Relaxed structures from a DFT study of gaseous ReH4; name: rhenium tetrahydride

They can include metastable forms and fragments. An ion may have rearranged or come apart. Learned potentials proposed many of the starting structures.

The neutral form of ReH4 (4 H and 1 Re atoms, doublet), relaxed in ωB97X-D3(BJ):
5
pbc="F F F"
Re 0 0.001 0
H 0.742 -1.466 -0.038
H 1.075 1.143 0.495
H -1.265 -0.037 1.05
H -0.551 0.359 -1.507

The cation of ReH4 (4 H and 1 Re atoms, charge +1, triplet), relaxed in ωB97X-D3(BJ):
5
pbc="F F F"
Re 0 0 0
H 0.702 -1.467 -0.013
H 1.082 1.114 0.485
H -1.263 -0.013 1.025
H -0.521 0.366 -1.497

The anion of ReH4 (4 H and 1 Re atoms, charge -1, quintet), relaxed in ωB97X-D3(BJ):
5
pbc="F F F"
Re -0.001 0.001 0
H 1.221 -1.191 -0.482
H 1.15 0.881 1.024
H -1.401 0.591 0.919
H -0.968 -0.282 -1.461
